Relaxed crystal structures

MnFeSn (P-3m1), relaxed in r2SCAN:
{"group": "P-3m1", "cell": {"a": 4.421, "c": 5.527}, "sites": [["Mn", "1a", 0, 0, 0], ["Mn", "1b", 0, 0, 0.5], ["Fe", "2d", "1/3", "2/3", 0.2092], ["Sn", "2d", "1/3", "2/3", 0.7291]]}

MnRuGe (C2/m), relaxed in r2SCAN:
{"group": "C2/m", "cell": {"a": 7.767, "b": 4.086, "c": 5.287, "beta": 96.21}, "sites": [["Mn", "2a", 0, 0, 0], ["Mn", "2c", 0, 0, 0.5], ["Ru", "4i", 0.3207, 0, 0.22], ["Ge", "4i", 0.3498, 0, 0.7217]]}

MnFeSi (P-3m1), relaxed in r2SCAN:
{"group": "P-3m1", "cell": {"a": 4.001, "c": 5.142}, "sites": [["Mn", "1a", 0, 0, 0], ["Mn", "1b", 0, 0, 0.5], ["Fe", "2d", "1/3", "2/3", 0.2042], ["Si", "2d", "1/3", "2/3", 0.7332]]}

MnRuSn (C2/m), relaxed in r2SCAN:
{"group": "C2/m", "cell": {"a": 8.133, "b": 4.326, "c": 11.049, "beta": 95.62}, "sites": [["Mn", "2a", 0, 0, 0], ["Mn", "2c", 0, 0, 0.5], ["Mn", "4i", 0.0022, 0, 0.2515], ["Ru", "4i", 0.337, 0, 0.8448], ["Ru", "4i", 0.3434, 0, 0.3489], ["Sn", "4i", 0.3299, 0, 0.5996], ["Sn", "4i", 0.3347, 0, 0.1016]]}

MnOsGe (C2/m), relaxed in r2SCAN:
{"group": "C2/m", "cell": {"a": 8.006, "b": 3.975, "c": 5.389, "beta": 100.86}, "sites": [["Mn", "2a", 0, 0, 0], ["Mn", "2c", 0, 0, 0.5], ["Os", "4i", 0.3211, 0, 0.2002], ["Ge", "4i", 0.3465, 0, 0.6987]]}
